Relaxed surfaces of YNiO3 (Pnma)

Miller indices refer to the conventional cell with roughly a = 5.5 Å, b = 7.4 Å, c = 5.2 Å. A slab's termination, or an adsorbate's site, needn't be the most stable one. Unless it was free, the lattice is the bulk crystal's, which may come from another functional.

A (121) slab with N added as an adsorbate (1 N, 12 Ni, 36 O and 12 Y atoms, net moment 13.2 μB), relaxed in RPBE with the first 35 atoms held:
61
Lattice="7.7053 0 0 -0.5497 10.7364 0 0 0 22.9583" pbc="T T F"
O 7.13 9.018 6.528
O 3.81 1.594 6.568
O -0.084 3.389 6.594
O 4 6.878 6.65
O 2.007 5.036 6.926
Y 1.972 2.697 7.296
Y 5.67 2.678 7.416
Ni 0.162 5.021 7.52
Ni 4.133 0.012 7.561
O 6.091 0.451 7.607
Ni 3.801 5.31 7.638
Y 2.197 7.806 7.633
O 1.748 10.018 7.601
Ni -0.218 10.42 7.56
Y 5.847 7.653 7.723
O 5.835 5.118 7.931
O 0.265 6.79 8.195
O 3.621 3.614 8.52
O 4.126 9.046 8.463
O 0.838 1.288 8.614
O 3.216 6.422 9.166
O 0.568 4.1 9.25
O 7.2 9.442 9.303
O 3.882 0.814 9.37
O 6.026 2.513 9.641
Y 5.978 0.067 9.905
O 5.822 7.239 10.111
Ni 0.275 2.484 10.229
Ni 4.127 2.484 10.229
Ni 0 7.852 10.229
Ni 3.853 7.852 10.229
Y 1.394 10.691 10.152
Y 6.311 5.013 10.307
O 1.883 8.466 10.347
Y 2.277 4.901 10.554
O 2.214 2.501 10.875
O 4.361 4.185 11.126
O -0.015 0.838 11.239
O 0.534 6.271 11.281
O 4.464 9.302 11.304
O 7.258 3.745 11.921
O 4.653 1.344 11.957
O 3.612 6.673 12.013
O -0.231 8.798 12.534
O 1.886 10.565 12.504
Y 1.912 8.09 12.64
Y 5.401 8.023 12.922
Ni 3.885 10.413 12.862
O 2.323 4.504 12.971
Ni 4.206 5.002 13
Ni -0.159 5.354 12.992
Ni -0.136 10.632 13.014
Y 2.685 2.167 13.052
Y 6.329 2.209 13.2
O 5.801 5.849 13.4
O 5.695 10.592 13.589
O 0.703 1.559 13.864
O 4.518 3.342 13.92
O 3.602 8.866 13.878
N 1.357 4.949 13.985
O 1.371 6.237 14.189

A (121) slab with N added as an adsorbate (1 N, 12 Ni, 36 O and 12 Y atoms, net moment 12.3 μB), relaxed in RPBE with the first 35 atoms held:
61
Lattice="7.7053 0 0 -0.5497 10.7364 0 0 0 22.9583" pbc="T T F"
O 7.13 9.018 6.528
O 3.81 1.594 6.568
O -0.084 3.389 6.594
O 4 6.878 6.65
O 2.007 5.036 6.926
Y 1.972 2.697 7.296
Y 5.67 2.678 7.416
Ni 0.162 5.021 7.52
Ni 4.133 0.012 7.561
O 6.091 0.451 7.607
Ni 3.801 5.31 7.638
Y 2.197 7.806 7.633
O 1.748 10.018 7.601
Ni -0.218 10.42 7.56
Y 5.847 7.653 7.723
O 5.835 5.118 7.931
O 0.265 6.79 8.195
O 3.621 3.614 8.52
O 4.126 9.046 8.463
O 0.838 1.288 8.614
O 3.216 6.422 9.166
O 0.568 4.1 9.25
O 7.2 9.442 9.303
O 3.882 0.814 9.37
O 6.026 2.513 9.641
Y 5.978 0.067 9.905
O 5.822 7.239 10.111
Ni 0.275 2.484 10.229
Ni 4.127 2.484 10.229
Ni 0 7.852 10.229
Ni 3.853 7.852 10.229
Y 1.394 10.691 10.152
Y 6.311 5.013 10.307
O 1.883 8.466 10.347
Y 2.277 4.901 10.554
O 2.249 2.444 10.817
O 4.374 4.161 11.084
O 0.001 0.832 11.23
O 0.523 6.311 11.288
O 4.487 9.299 11.301
O 7.437 3.624 11.772
O 4.647 1.357 11.949
O 3.554 6.645 11.993
O 1.893 10.541 12.524
Y 1.939 8.171 12.623
O -0.233 8.813 12.635
Y 5.454 7.857 12.768
O 2.18 4.484 12.855
Ni 4.127 4.951 12.914
O 5.938 5.654 12.887
Ni 3.946 10.413 12.859
Y 2.618 2.273 13.03
Ni 0.255 5.149 12.988
Ni -0.154 10.665 13.049
Y 6.304 2.279 13.155
O 6.252 0.001 13.599
O 3.729 8.811 13.819
O 0.667 1.61 13.871
O 4.46 3.373 13.905
N 0.502 5.88 14.533
O 1.311 6.698 14.864

A (121) slab (12 Ni, 36 O and 12 Y atoms, net moment 13 μB), relaxed in RPBE with the first 35 atoms held:
60
Lattice="7.7053 0 0 -0.5497 10.7364 0 0 0 22.9583" pbc="T T F"
O 7.13 9.018 6.528
O 3.81 1.594 6.568
O -0.084 3.389 6.594
O 4 6.878 6.65
O 2.007 5.036 6.926
Y 1.972 2.697 7.296
Y 5.67 2.678 7.416
Ni 0.162 5.021 7.52
Ni 4.133 0.012 7.561
O 6.091 0.451 7.607
Ni 3.801 5.31 7.638
Y 2.197 7.806 7.633
O 1.748 10.018 7.601
Ni -0.218 10.42 7.56
Y 5.847 7.653 7.723
O 5.835 5.118 7.931
O 0.265 6.79 8.195
O 3.621 3.614 8.52
O 4.126 9.046 8.463
O 0.838 1.288 8.614
O 3.216 6.422 9.166
O 0.568 4.1 9.25
O 7.2 9.442 9.303
O 3.882 0.814 9.37
O 6.026 2.513 9.641
Y 5.978 0.067 9.905
O 5.822 7.239 10.111
Ni 0.275 2.484 10.229
Ni 4.127 2.484 10.229
Ni 0 7.852 10.229
Ni 3.853 7.852 10.229
Y 1.394 10.691 10.152
Y 6.311 5.013 10.307
O 1.883 8.466 10.347
Y 2.277 4.901 10.554
O 2.23 2.456 10.818
O 4.373 4.154 11.089
O -0.016 0.867 11.208
O 0.506 6.262 11.158
O 4.491 9.282 11.293
O 7.417 3.679 11.842
O 4.635 1.355 11.938
O 3.58 6.658 11.997
O -0.266 8.917 12.268
O 1.87 10.588 12.529
Y 1.858 8.051 12.737
Y 5.508 7.896 12.824
Ni 3.906 10.394 12.82
O 2.161 4.517 12.851
Ni 4.121 4.958 12.899
Ni 0.222 5.284 12.9
O 5.959 5.683 12.86
Ni -0.162 10.686 12.942
Y 2.585 2.29 13.042
Y 6.283 2.274 13.164
O 5.697 10.674 13.534
O 3.707 8.827 13.808
O 0.633 1.581 13.865
O 4.444 3.374 13.891
O 0.578 6.685 13.933

A (121) slab with C added as an adsorbate (1 C, 12 Ni, 36 O and 12 Y atoms, net moment 12.3 μB), relaxed in RPBE with the first 35 atoms held:
61
Lattice="7.7053 0 0 -0.5497 10.7364 0 0 0 22.9583" pbc="T T F"
O 7.13 9.018 6.528
O 3.81 1.594 6.568
O -0.084 3.389 6.594
O 4 6.878 6.65
O 2.007 5.036 6.926
Y 1.972 2.697 7.296
Y 5.67 2.678 7.416
Ni 0.162 5.021 7.52
Ni 4.133 0.012 7.561
O 6.091 0.451 7.607
Ni 3.801 5.31 7.638
Y 2.197 7.806 7.633
O 1.748 10.018 7.601
Ni -0.218 10.42 7.56
Y 5.847 7.653 7.723
O 5.835 5.118 7.931
O 0.265 6.79 8.195
O 3.621 3.614 8.52
O 4.126 9.046 8.463
O 0.838 1.288 8.614
O 3.216 6.422 9.166
O 0.568 4.1 9.25
O 7.2 9.442 9.303
O 3.882 0.814 9.37
O 6.026 2.513 9.641
Y 5.978 0.067 9.905
O 5.822 7.239 10.111
Ni 0.275 2.484 10.229
Ni 4.127 2.484 10.229
Ni 0 7.852 10.229
Ni 3.853 7.852 10.229
Y 1.394 10.691 10.152
Y 6.311 5.013 10.307
O 1.883 8.466 10.347
Y 2.277 4.901 10.554
O 2.187 2.459 10.823
O 4.385 4.197 11.124
O 7.656 0.862 11.242
O 0.503 6.304 11.308
O 4.412 9.321 11.298
O 4.601 1.382 11.917
O 7.188 3.856 12.053
O 3.686 6.688 12.205
O -0.29 8.823 12.449
O 1.813 10.571 12.476
Y 1.858 8.115 12.64
O 2.147 4.373 12.839
Ni 3.776 10.473 12.834
Ni 4.034 4.825 12.965
Ni 0.43 5.159 13.036
Y 5.306 8.189 13.009
Ni -0.197 10.648 12.988
Y 2.58 2.217 13.063
Y 6.247 2.206 13.215
O 5.617 10.567 13.554
O 0.61 1.558 13.886
O 3.468 8.967 13.902
O 4.449 3.262 13.985
C 7.244 6.241 14.218
O 0.742 6.631 14.436
O 6.134 6.603 14.633
